Relaxed point defects in Ba2YInSe5 (Cmc21)

Each is one defect in a periodic cell, named by the atoms that it adds and removes. Nearby atoms may have rearranged, and its site needn't be the most stable one. Unless it was free, the lattice is the bulk crystal's, which may come from another functional.

One Se vacancy (Ba20In10Se49Y10), relaxed in r2SCANh:
89
Lattice="0 0 13.4354 -10.7064 -9.4971 0 10.7064 -9.4971 0" pbc="T T T"
Ba 0 -16.754 -0.001
Ba -6.427 -7.277 0.006
Ba 6.427 -7.277 0.006
Ba -2.177 -7.179 0.002
Ba 2.177 -7.179 0.002
Se -4.277 -13.469 0.304
Se 4.277 -13.469 0.304
Se 0 -13.42 0.277
Se -2.155 -3.944 0.336
Se 2.155 -3.944 0.336
Se -6.427 -10.452 1.794
Se 6.427 -10.452 1.794
Se -2.111 -10.432 1.755
Se 2.111 -10.432 1.755
Se 0 -0.963 1.807
Y -2.136 -13.487 2.174
Y 2.136 -13.487 2.174
Y -4.299 -3.985 2.192
Y 0 -3.991 2.196
Y 4.299 -3.985 2.192
Se -2.134 -16.23 2.425
Se 2.134 -16.23 2.425
Se 0 -6.751 2.394
Se -4.285 -6.736 2.428
Se 4.285 -6.736 2.428
In -8.565 -10.524 3.31
In -4.268 -10.494 3.271
In 0 -10.513 3.3
In 4.268 -10.494 3.271
In 8.565 -10.524 3.31
Se -4.261 -13.029 4.159
Se 0 -13.044 4.16
Se 4.261 -13.029 4.159
Se -2.146 -3.563 4.18
Se 2.146 -3.563 4.18
Ba 0 -16.484 4.936
Ba -6.424 -6.983 4.941
Ba 6.424 -6.983 4.941
Ba -2.141 -6.984 4.952
Ba 2.141 -6.984 4.952
Se -4.277 -9.414 5.546
Se 4.277 -9.414 5.546
Se -8.565 -9.42 5.571
Se 0 -9.408 5.56
Se 8.565 -9.42 5.571
Ba -6.436 -11.751 6.746
Ba 6.436 -11.751 6.746
Ba -2.143 -11.683 6.768
Ba 2.143 -11.683 6.768
Ba 0 -2.26 6.767
Se -2.14 -15.003 7.032
Se 2.14 -15.003 7.032
Se 0 -5.544 7.047
Se -4.269 -5.548 7.051
Se 4.269 -5.548 7.051
Se 0 -18.035 8.516
Se -6.427 -8.555 8.524
Se 6.427 -8.555 8.524
Se -2.077 -8.576 8.636
Se 2.077 -8.576 8.636
Y -4.296 -15.016 8.9
Y 0 -15.011 8.9
Y 4.296 -15.016 8.9
Y -2.094 -5.601 8.961
Y 2.094 -5.601 8.961
Se -4.291 -12.264 9.16
Se 0 -12.257 9.192
Se 4.291 -12.264 9.16
Se -2.14 -2.811 9.164
Se 2.14 -2.811 9.164
In -8.565 -8.484 10.02
In -4.258 -8.494 10
In 4.258 -8.494 10
In 8.565 -8.484 10.02
In 0 -8.882 10.507
Se -2.141 -15.441 10.892
Se 2.141 -15.441 10.892
Se -4.304 -5.955 10.911
Se 4.304 -5.955 10.911
Se 0 -6.01 10.98
Ba -6.431 -12.004 11.647
Ba -2.174 -12.036 11.623
Ba 2.174 -12.036 11.623
Ba 6.431 -12.004 11.647
Ba 0 -2.563 11.639
Se -8.575 -9.585 12.282
Se -4.24 -9.578 12.287
Se 4.24 -9.578 12.287
Se 8.575 -9.585 12.282
